Relaxed point defects in C3Zr6N7Sc2Mg2 (P-3m1)

Each is one defect in a periodic cell, named by the atoms that it adds and removes. Nearby atoms may have rearranged, and its site needn't be the most stable one. Unless it was free, the lattice is the bulk crystal's, which may come from another functional.

Cu in place of one Mg atom (C21CuMg13N49Sc14Zr42), relaxed in r2SCAN:
140
Lattice="-8.1984 -2.84 0 6.5588 -5.6801 0 0 0 26.8817" pbc="T T T"
C -3.279 -5.68 -0.002
C 0 -5.68 -0.002
C 3.279 -5.68 -0.002
C -4.919 -2.84 -0.002
C -1.64 -2.84 -0.002
C 1.64 -2.84 -0.002
C 0 0 -0.002
Zr -1.64 -6.627 1.347
Zr 1.64 -6.627 1.347
Zr -6.559 -3.787 1.347
Zr -3.279 -3.787 1.347
Zr 0 -3.787 1.347
Zr 3.279 -3.787 1.347
Zr -1.64 -0.947 1.347
C 0 -7.573 2.771
C -4.919 -4.733 2.771
C -1.64 -4.733 2.771
C 1.64 -4.733 2.771
C 4.919 -4.733 2.771
C -3.279 -1.893 2.771
C 0 -1.893 2.771
Zr -3.279 -5.68 4.05
Zr 0 -5.68 4.05
Zr 1.64 -2.84 4.05
Zr 0 0 4.05
Zr 3.279 -5.68 4.05
Zr -4.919 -2.84 4.05
Zr -1.64 -2.84 4.05
N -1.64 -6.627 5.427
N 1.64 -6.627 5.427
N -6.559 -3.787 5.427
N -3.28 -3.787 5.427
N 0 -3.787 5.427
N 3.28 -3.787 5.427
N -1.64 -0.947 5.427
Sc 0 -7.573 6.722
Sc -4.92 -4.733 6.723
Sc -1.64 -4.733 6.722
Sc 1.64 -4.733 6.723
Sc 4.919 -4.734 6.722
Sc -3.279 -1.893 6.724
Sc 0 -1.894 6.723
N -3.279 -5.68 7.974
N 0 -5.68 7.974
N 3.281 -5.68 7.975
N -4.92 -2.838 7.975
N -1.641 -2.842 7.975
N 1.64 -2.84 7.971
N 0 0 7.974
Zr -1.64 -6.627 9.437
Zr 1.638 -6.629 9.44
Zr -6.56 -3.784 9.436
Zr -3.277 -3.787 9.44
Zr -0.001 -3.789 9.436
Zr 3.282 -3.787 9.436
Zr -1.64 -0.944 9.44
N -0.002 -7.573 10.367
N -4.921 -4.732 10.357
N -1.639 -4.736 10.367
N 1.642 -4.732 10.357
N 4.921 -4.732 10.367
N -3.279 -1.893 10.365
N 0 -1.896 10.357
Mg -0.04 -7.55 12.488
Mg -1.64 -4.78 12.488
Mg -4.937 -4.716 12.45
Mg 1.664 -4.727 12.45
Mg 4.96 -4.711 12.488
Mg -3.279 -1.893 12.465
Mg -0.006 -1.918 12.45
N -3.31 -5.662 13.413
N 0.031 -5.663 13.413
N 3.288 -5.678 13.448
N -4.925 -2.834 13.448
N -1.642 -2.848 13.448
N 1.64 -2.84 13.445
N -0.001 -0.036 13.413
Mg 1.619 -6.623 14.438
Mg -6.575 -3.767 14.438
Mg -3.272 -3.806 14.438
Mg -0.009 -3.81 14.438
Mg 3.304 -3.783 14.438
Mg -1.627 -0.931 14.438
Cu -1.64 -6.627 14.527
N -1.64 -6.627 16.505
N 1.648 -6.621 16.522
N -6.56 -3.796 16.522
N -3.289 -3.782 16.522
N 0.009 -3.783 16.522
N 3.272 -3.78 16.522
N -1.639 -0.957 16.522
Zr -0.008 -7.569 17.42
Zr -4.92 -4.731 17.449
Zr -1.639 -4.742 17.42
Zr 1.642 -4.734 17.449
Zr 4.926 -4.729 17.42
Zr -3.279 -1.893 17.448
Zr -0.002 -1.895 17.449
N -3.279 -5.681 18.906
N -0.001 -5.68 18.906
N 3.275 -5.682 18.913
N -8.198 -2.839 18.906
N -4.915 -2.843 18.913
N -1.639 -2.835 18.913
N 1.64 -2.84 18.916
Sc -1.64 -6.627 20.142
Sc 1.637 -6.629 20.148
Sc -6.558 -3.783 20.149
Sc -3.276 -3.788 20.148
Sc -0.003 -3.788 20.149
Sc 3.282 -3.789 20.149
Sc -1.64 -0.943 20.148
N 0 -7.574 21.455
N -4.918 -4.734 21.458
N -1.64 -4.733 21.455
N 1.639 -4.734 21.458
N 4.919 -4.733 21.455
N -3.279 -1.893 21.458
N 0 -1.892 21.458
Zr -3.279 -5.68 22.825
Zr 0 -5.68 22.825
Zr 3.278 -5.681 22.826
Zr -4.918 -2.841 22.826
Zr -1.639 -2.839 22.826
Zr 1.64 -2.84 22.824
Zr 0 0 22.825
C -1.64 -6.627 24.107
C 1.64 -6.627 24.107
C -6.559 -3.787 24.107
C -3.279 -3.787 24.107
C 0 -3.787 24.107
C 3.28 -3.787 24.107
C -1.64 -0.947 24.107
Zr 0 -7.573 25.532
Zr -4.919 -4.734 25.532
Zr -1.64 -4.733 25.532
Zr 1.64 -4.733 25.532
Zr 4.919 -4.733 25.532
Zr -3.279 -1.893 25.532
Zr 0 -1.893 25.532

Cu in place of one Sc atom (C21CuMg14N49Sc13Zr42), relaxed in r2SCAN:
140
Lattice="-8.1984 -2.84 0 6.5588 -5.6801 0 0 0 26.8817" pbc="T T T"
C -3.279 -5.68 0.002
C 0 -5.681 0.002
C 3.28 -5.679 0.006
C -4.92 -2.84 0.006
C -1.639 -2.841 0.006
C 1.64 -2.84 0.009
C 0 0 0.002
Zr -1.64 -6.627 1.354
Zr 1.64 -6.627 1.354
Zr -6.559 -3.788 1.353
Zr -3.279 -3.787 1.354
Zr 0.001 -3.786 1.353
Zr 3.279 -3.786 1.353
Zr -1.64 -0.946 1.354
C -0.001 -7.573 2.775
C -4.919 -4.733 2.775
C -1.639 -4.734 2.775
C 1.64 -4.734 2.775
C 4.919 -4.733 2.775
C -3.279 -1.893 2.775
C 0 -1.893 2.775
Zr -3.279 -5.68 4.054
Zr 0 -5.68 4.054
Zr 3.279 -5.68 4.054
Zr -4.919 -2.84 4.054
Zr -1.64 -2.84 4.054
Zr 1.64 -2.84 4.055
Zr 0 0 4.054
N -1.64 -6.627 5.431
N 1.64 -6.627 5.431
N -6.559 -3.787 5.431
N -3.279 -3.786 5.431
N 0 -3.787 5.431
N 3.279 -3.787 5.431
N -1.64 -0.947 5.431
Sc 0 -7.573 6.721
Sc -4.919 -4.733 6.721
Sc -1.64 -4.734 6.721
Sc 1.64 -4.733 6.721
Sc 4.919 -4.733 6.721
Sc -3.279 -1.893 6.721
Sc 0 -1.893 6.721
N -3.279 -5.68 7.975
N 0 -5.68 7.975
N 3.279 -5.68 7.975
N -4.919 -2.84 7.975
N -1.639 -2.84 7.975
N 1.64 -2.84 7.975
N 0 0 7.975
Zr -1.64 -6.627 9.433
Zr 1.639 -6.627 9.432
Zr -6.559 -3.787 9.433
Zr -3.279 -3.787 9.432
Zr 0 -3.787 9.433
Zr 3.279 -3.787 9.433
Zr -1.64 -0.946 9.432
N 0 -7.573 10.36
N -4.919 -4.734 10.359
N -1.64 -4.734 10.36
N 1.639 -4.734 10.359
N 4.919 -4.733 10.36
N -3.279 -1.893 10.357
N 0 -1.893 10.359
Mg -0.001 -7.572 12.456
Mg -4.918 -4.734 12.454
Mg -1.64 -4.735 12.456
Mg 1.639 -4.734 12.454
Mg 4.921 -4.733 12.456
Mg -3.279 -1.893 12.452
Mg 0 -1.892 12.454
N -3.278 -5.68 13.438
N -0.001 -5.681 13.438
N 3.279 -5.681 13.431
N 6.558 -5.679 13.438
N -4.918 -2.84 13.431
N -1.64 -2.839 13.431
N 1.64 -2.84 13.431
Mg 1.642 -6.63 14.446
Mg -6.556 -3.786 14.444
Mg -3.278 -3.784 14.446
Mg -0.002 -3.784 14.444
Mg 3.278 -3.789 14.444
Mg -1.643 -0.947 14.446
Mg -1.64 -6.627 14.456
N -1.64 -6.627 16.536
N 1.644 -6.638 16.514
N -6.555 -3.78 16.508
N -3.272 -3.777 16.514
N -0.008 -3.787 16.508
N 3.283 -3.793 16.508
N -1.652 -0.945 16.514
Zr -4.906 -4.752 17.446
Zr 1.617 -4.735 17.446
Zr -3.279 -1.893 17.445
Zr 0.01 -1.873 17.446
Zr -0.004 -7.574 17.482
Zr -1.637 -4.737 17.482
Zr 4.921 -4.729 17.482
N 3.312 -5.677 18.926
N -3.37 -5.633 18.867
N 0.086 -5.625 18.867
N -1.653 -2.87 18.926
N -4.938 -2.814 18.926
N 1.64 -2.84 18.914
N 0.005 -0.101 18.867
Cu -1.64 -6.627 19.695
Sc -6.578 -3.763 20.146
Sc -0.01 -3.815 20.146
Sc 3.309 -3.781 20.146
Sc 1.605 -6.637 20.157
Sc -3.253 -3.812 20.157
Sc -1.631 -0.912 20.157
N -4.899 -4.759 21.476
N 1.607 -4.738 21.476
N -3.279 -1.893 21.489
N 0.012 -1.863 21.476
N 0.095 -7.624 21.557
N 4.828 -4.791 21.557
N -1.644 -4.626 21.557
Zr -1.64 -8.496 22.778
Zr -3.258 -5.692 22.778
Zr -0.021 -5.692 22.778
Zr 3.278 -5.683 22.825
Zr -4.915 -2.84 22.825
Zr -1.642 -2.837 22.825
Zr 1.64 -2.84 22.823
C -1.64 -6.627 24.101
C 1.628 -6.633 24.134
C -6.559 -3.793 24.123
C -3.268 -3.794 24.134
C 0.006 -3.784 24.123
C 3.274 -3.783 24.123
C -1.639 -0.934 24.134
Zr -0.002 -7.576 25.533
Zr -4.916 -4.736 25.53
Zr -1.637 -4.734 25.533
Zr 1.636 -4.735 25.53
Zr 4.918 -4.731 25.533
Zr -3.279 -1.893 25.539
Zr 0 -1.889 25.53

Cu in place of one Zr atom (C21CuMg14N49Sc14Zr41), relaxed in r2SCAN:
140
Lattice="-8.1984 -2.84 0 6.5588 -5.6801 0 0 0 26.8817" pbc="T T T"
C -3.279 -5.672 -0.002
C -8.197 -2.839 0.004
C -4.911 -2.841 -0.002
C -1.643 -2.843 -0.002
Zr -1.639 -6.624 1.363
Zr 1.629 -6.631 1.368
Zr -6.555 -3.785 1.363
Zr -3.277 -3.785 1.363
Zr 0.003 -3.772 1.368
Zr 3.292 -3.793 1.368
Zr -1.638 -0.947 1.363
C 0.049 -7.541 2.723
C 4.871 -4.707 2.723
C 0.005 -1.948 2.723
C -4.927 -4.718 2.776
C -1.645 -4.748 2.777
C 1.642 -4.732 2.785
C -3.26 -1.89 2.776
Cu -8.196 -2.839 3.435
Zr -3.232 -5.711 4.089
Zr -0.018 -5.715 4.076
Zr 3.322 -5.678 4.076
Zr -4.968 -2.863 4.089
Zr -1.634 -2.783 4.089
Zr 1.62 -2.804 4.076
N 1.593 -6.635 5.419
N -3.278 -3.785 5.425
N 3.314 -3.823 5.419
N 0.018 -3.739 5.419
N -1.642 -6.473 5.511
N -6.423 -3.858 5.511
N -1.768 -1.026 5.511
Sc -0.036 -7.591 6.679
Sc 4.957 -4.756 6.678
Sc -4.907 -4.738 6.74
Sc -1.638 -4.721 6.74
Sc 1.642 -4.732 6.738
Sc -3.287 -1.898 6.74
Sc 0.005 -1.849 6.678
N -8.197 -2.839 7.943
N -3.264 -5.682 8.013
N 0.015 -5.666 7.993
N 3.263 -5.674 7.994
N 1.646 -2.857 7.994
N -4.927 -2.85 8.013
N -1.642 -2.826 8.013
Zr -1.645 -6.616 9.428
Zr 1.633 -6.624 9.43
Zr -6.545 -3.785 9.428
Zr -3.277 -3.786 9.442
Zr 0.008 -3.779 9.429
Zr 3.284 -3.794 9.429
Zr -1.643 -0.956 9.428
N -0.004 -7.576 10.367
N -4.923 -4.734 10.377
N -1.634 -4.736 10.377
N 1.641 -4.732 10.38
N 4.927 -4.736 10.367
N -3.276 -1.887 10.377
N 0.002 -1.886 10.367
Mg 0.001 -7.572 12.439
Mg -4.919 -4.733 12.444
Mg -1.636 -4.734 12.444
Mg 1.641 -4.732 12.444
Mg 4.921 -4.733 12.439
Mg -3.278 -1.89 12.444
Mg 0.002 -1.892 12.439
N -8.197 -2.839 13.45
N -3.278 -5.68 13.451
N 0.002 -5.68 13.453
N 3.282 -5.679 13.453
N -4.918 -2.839 13.451
N -1.637 -2.839 13.451
N 1.641 -2.839 13.453
Mg -1.638 -6.627 14.433
Mg 1.641 -6.626 14.433
Mg -6.558 -3.785 14.433
Mg -3.278 -3.786 14.432
Mg 0.002 -3.785 14.433
Mg 3.282 -3.786 14.433
Mg -1.637 -0.946 14.433
N -1.638 -6.626 16.526
N 1.641 -6.626 16.527
N -6.557 -3.786 16.526
N -3.278 -3.786 16.526
N 0.001 -3.786 16.527
N 3.281 -3.786 16.527
N -1.638 -0.946 16.526
Zr 0.002 -7.572 17.453
Zr -4.918 -4.732 17.454
Zr -1.638 -4.733 17.454
Zr 1.641 -4.733 17.455
Zr 4.92 -4.733 17.453
Zr -3.278 -1.893 17.454
Zr 0.002 -1.893 17.453
N -3.277 -5.678 18.909
N 0.002 -5.68 18.91
N 3.281 -5.679 18.91
N -8.197 -2.839 18.911
N -4.917 -2.84 18.91
N -1.639 -2.839 18.91
N 1.641 -2.839 18.91
Sc -1.638 -6.625 20.164
Sc 1.641 -6.625 20.166
Sc -6.557 -3.786 20.164
Sc -3.278 -3.786 20.163
Sc 0.003 -3.785 20.166
Sc 3.281 -3.787 20.166
Sc -1.639 -0.946 20.164
N 0.002 -7.573 21.455
N -4.918 -4.73 21.454
N -1.639 -4.734 21.454
N 1.641 -4.732 21.454
N 4.921 -4.732 21.455
N -3.276 -1.893 21.454
N 0.001 -1.892 21.455
Zr -3.275 -5.679 22.83
Zr 0.005 -5.679 22.83
Zr 3.28 -5.677 22.83
Zr -8.196 -2.839 22.828
Zr -4.919 -2.841 22.83
Zr -1.639 -2.837 22.83
Zr 1.64 -2.841 22.83
C -1.641 -6.625 24.114
C 1.641 -6.626 24.11
C -6.555 -3.783 24.114
C -3.277 -3.786 24.105
C 0.002 -3.785 24.11
C 3.282 -3.786 24.11
C -1.637 -0.949 24.114
Zr 0.002 -7.576 25.529
Zr -4.919 -4.733 25.538
Zr -1.636 -4.733 25.538
Zr 1.642 -4.732 25.54
Zr 4.924 -4.731 25.53
Zr -3.277 -1.89 25.537
Zr -0.001 -1.89 25.53
C 0.004 -5.672 26.874
C 3.275 -5.681 26.874
C 1.647 -2.844 26.874

Cu in place of one C atom (C20CuMg14N49Sc14Zr42), relaxed in r2SCAN:
140
Lattice="-8.1984 -2.84 0 6.5588 -5.6801 0 0 0 26.8817" pbc="T T T"
C -3.279 -5.682 0.002
C -0.002 -5.681 -0.002
C 3.281 -5.681 -0.002
C -4.921 -2.839 0.002
C -1.638 -2.839 0.002
C 1.639 -2.838 -0.002
Cu 0 0 0
Zr 1.61 -6.633 1.355
Zr -3.279 -3.787 1.359
Zr 0.009 -3.758 1.355
Zr 3.3 -3.809 1.355
Zr -1.636 -6.501 1.468
Zr -6.451 -3.853 1.468
Zr -1.751 -1.007 1.468
C 0.004 -7.565 2.801
C -4.919 -4.734 2.788
C -1.639 -4.733 2.788
C 1.64 -4.733 2.79
C 4.91 -4.734 2.801
C -3.28 -1.893 2.788
C 0.005 -1.9 2.801
Zr -3.289 -5.678 4.101
Zr 0.012 -5.681 4.091
Zr 3.274 -5.67 4.091
Zr -4.912 -2.833 4.101
Zr -1.637 -2.85 4.101
Zr 1.633 -2.85 4.091
Zr 0 0 4.071
N -1.635 -6.625 5.458
N 1.637 -6.627 5.456
N -6.56 -3.792 5.458
N -3.279 -3.787 5.466
N 0.001 -3.784 5.456
N 3.281 -3.789 5.456
N -1.643 -0.943 5.458
Sc -0.005 -7.572 6.739
Sc -4.918 -4.731 6.739
Sc -1.642 -4.734 6.739
Sc 1.64 -4.733 6.74
Sc 4.92 -4.738 6.739
Sc -3.278 -1.895 6.739
Sc 0.004 -1.89 6.739
N -3.279 -5.682 8
N 0.001 -5.682 8.002
N 3.28 -5.678 8.002
N -4.921 -2.84 8
N -1.638 -2.838 8
N 1.638 -2.84 8.002
N 0 0 7.997
Zr -1.64 -6.626 9.444
Zr 1.639 -6.626 9.441
Zr -6.558 -3.787 9.444
Zr -3.279 -3.787 9.444
Zr 0.001 -3.786 9.441
Zr 3.28 -3.788 9.441
Zr -1.64 -0.947 9.444
N -0.001 -7.574 10.376
N -4.919 -4.734 10.375
N -1.64 -4.733 10.375
N 1.64 -4.733 10.375
N 4.92 -4.734 10.376
N -3.28 -1.894 10.375
N 0 -1.893 10.376
Mg 0 -7.573 12.449
Mg -4.919 -4.734 12.449
Mg -1.639 -4.733 12.449
Mg 1.64 -4.733 12.449
Mg 4.919 -4.734 12.449
Mg -3.279 -1.893 12.449
Mg 0 -1.893 12.449
N -3.279 -5.68 13.441
N 0 -5.68 13.441
N 3.279 -5.68 13.441
N -4.919 -2.84 13.441
N -1.64 -2.84 13.441
N 1.64 -2.84 13.441
N 0 0 13.441
Mg -1.64 -6.627 14.432
Mg 1.64 -6.627 14.433
Mg -6.559 -3.786 14.432
Mg -3.279 -3.787 14.433
Mg 0 -3.787 14.433
Mg 3.279 -3.787 14.433
Mg -1.639 -0.947 14.432
N -1.64 -6.628 16.506
N 1.64 -6.626 16.507
N -6.559 -3.786 16.506
N -3.279 -3.787 16.506
N 0 -3.787 16.507
N 3.279 -3.786 16.507
N -1.639 -0.947 16.506
Zr 0.001 -7.573 17.438
Zr -4.919 -4.732 17.44
Zr -1.641 -4.734 17.44
Zr 1.64 -4.733 17.437
Zr 4.918 -4.733 17.438
Zr -3.278 -1.894 17.44
Zr 0 -1.894 17.438
N -3.277 -5.68 18.88
N -0.001 -5.682 18.882
N 3.281 -5.68 18.882
N -4.92 -2.842 18.88
N -1.641 -2.838 18.88
N 1.639 -2.838 18.882
N 0 0 18.884
Sc -1.643 -6.63 20.143
Sc 1.638 -6.625 20.143
Sc -6.56 -3.782 20.143
Sc -3.279 -3.787 20.142
Sc 0.003 -3.786 20.143
Sc 3.278 -3.789 20.143
Sc -1.635 -0.948 20.143
N 0.004 -7.577 21.424
N -4.921 -4.731 21.425
N -1.641 -4.736 21.425
N 1.64 -4.733 21.416
N 4.92 -4.728 21.424
N -3.277 -1.893 21.425
N -0.005 -1.895 21.424
Zr -3.273 -5.67 22.791
Zr -0.003 -5.67 22.781
Zr 3.273 -5.687 22.781
Zr -4.914 -2.85 22.791
Zr -1.651 -2.839 22.791
Zr 1.649 -2.842 22.781
Zr 0 0 22.81
C -1.645 -6.62 24.081
C 1.641 -6.627 24.093
C -6.55 -3.786 24.081
C -3.279 -3.787 24.092
C -0.001 -3.787 24.093
C 3.28 -3.786 24.093
C -1.643 -0.955 24.081
Zr 0.111 -7.514 25.414
Zr 4.812 -4.667 25.414
Zr -0.004 -2.02 25.414
Zr -1.649 -4.762 25.526
Zr -4.939 -4.711 25.526
Zr 1.64 -4.733 25.523
Zr -3.25 -1.887 25.526

Cu in place of one N atom (C21CuMg14N48Sc14Zr42), relaxed in r2SCAN:
140
Lattice="-8.1984 -2.84 0 6.5588 -5.6801 0 0 0 26.8817" pbc="T T T"
Zr -1.638 -6.625 1.337
Zr 1.642 -6.626 1.337
Zr -6.557 -3.786 1.337
Zr -3.278 -3.786 1.337
Zr 0.002 -3.786 1.337
Zr 3.281 -3.785 1.337
Zr -1.638 -0.946 1.337
C 0.002 -7.572 2.753
C -4.917 -4.732 2.753
C -1.638 -4.733 2.753
C 1.641 -4.732 2.753
C 4.921 -4.732 2.753
C -3.277 -1.892 2.753
C 0.002 -1.892 2.753
Zr -3.278 -5.679 4.028
Zr 0.002 -5.68 4.027
Zr 3.282 -5.679 4.028
Zr -8.197 -2.839 4.029
Zr -4.917 -2.839 4.028
Zr -1.638 -2.839 4.028
Zr 1.641 -2.839 4.028
N -1.637 -6.626 5.419
N 1.642 -6.625 5.419
N -6.558 -3.786 5.419
N -3.277 -3.786 5.419
N 0.002 -3.786 5.419
N 3.281 -3.786 5.419
N -1.638 -0.945 5.419
Sc 0.002 -7.573 6.67
Sc -4.919 -4.731 6.665
Sc -1.638 -4.734 6.665
Sc 1.642 -4.732 6.663
Sc 4.922 -4.732 6.67
Sc -3.276 -1.891 6.665
Sc 0.001 -1.892 6.67
N -3.276 -5.683 7.969
N 0.003 -5.68 7.973
N 3.282 -5.678 7.973
N -8.196 -2.839 7.98
N -4.922 -2.838 7.969
N -1.635 -2.835 7.969
N 1.64 -2.839 7.973
Zr -1.639 -6.625 9.379
Zr 1.643 -6.621 9.363
Zr -6.556 -3.785 9.379
Zr -3.277 -3.786 9.358
Zr 0.005 -3.789 9.363
Zr 3.277 -3.786 9.363
Zr -1.638 -0.947 9.379
N -4.914 -4.735 10.328
N -1.637 -4.728 10.328
N 1.642 -4.732 10.348
N -3.282 -1.894 10.328
N 0.002 -7.572 10.358
N 4.921 -4.733 10.358
N 0.003 -1.892 10.358
Mg -4.902 -4.738 12.347
Mg -1.64 -4.717 12.347
Mg -3.29 -1.902 12.347
Mg 0.144 -7.48 12.365
Mg 1.641 -4.732 12.393
Mg 4.77 -4.656 12.365
Mg 0.01 -2.061 12.366
N -3.284 -5.669 13.391
N 0.001 -5.652 13.401
N 3.258 -5.694 13.401
N 1.665 -2.852 13.401
N -4.905 -2.839 13.391
N -1.644 -2.85 13.391
Mg -3.278 -3.786 14.416
Mg 1.599 -6.628 14.464
Mg -1.639 -6.343 14.456
Mg -6.311 -3.925 14.456
Mg 3.304 -3.822 14.464
Mg 0.021 -3.748 14.464
Mg -1.883 -1.089 14.457
Cu 0.001 0 15.567
N -1.638 -6.65 16.483
N 1.651 -6.628 16.507
N -6.578 -3.774 16.483
N -3.278 -3.786 16.476
N -0.005 -3.793 16.507
N 3.278 -3.776 16.507
N -1.618 -0.934 16.484
Zr 0.039 -7.551 17.545
Zr -4.923 -4.721 17.481
Zr -1.645 -4.744 17.481
Zr 1.641 -4.733 17.479
Zr 4.883 -4.711 17.545
Zr -3.265 -1.894 17.481
Zr 0.002 -1.936 17.545
N -3.29 -5.672 18.87
N 0.005 -5.686 18.88
N 3.285 -5.673 18.881
N -1.638 -2.853 18.87
N -8.197 -2.839 18.899
N -4.905 -2.832 18.87
N 1.634 -2.838 18.881
Sc -1.636 -6.63 20.206
Sc 1.653 -6.621 20.202
Sc -6.562 -3.785 20.207
Sc -3.278 -3.786 20.191
Sc 0 -3.798 20.202
Sc 3.271 -3.778 20.202
Sc -1.635 -0.942 20.207
N 0.003 -7.573 21.442
N -4.919 -4.731 21.438
N -1.639 -4.734 21.438
N 1.641 -4.732 21.44
N 4.92 -4.731 21.442
N -3.276 -1.892 21.438
N 0.001 -1.894 21.442
Zr -3.278 -5.679 22.832
Zr 0.003 -5.681 22.834
Zr 3.282 -5.677 22.834
Zr -8.197 -2.839 22.837
Zr -4.917 -2.839 22.832
Zr -1.638 -2.839 22.832
Zr 1.639 -2.839 22.834
C -1.638 -6.625 24.109
C 1.641 -6.626 24.109
C -6.557 -3.786 24.109
C -3.278 -3.786 24.108
C 0.002 -3.786 24.109
C 3.281 -3.786 24.109
C -1.638 -0.946 24.109
Zr 0.002 -7.572 25.525
Zr -4.917 -4.732 25.524
Zr -1.638 -4.732 25.524
Zr 1.641 -4.732 25.525
Zr 4.921 -4.732 25.525
Zr -3.278 -1.892 25.524
Zr 0.002 -1.893 25.525
C -3.278 -5.679 26.872
C 0.002 -5.679 26.871
C 3.281 -5.679 26.871
C -8.197 -2.839 26.871
C -4.917 -2.839 26.872
C -1.638 -2.839 26.872
C 1.641 -2.839 26.871
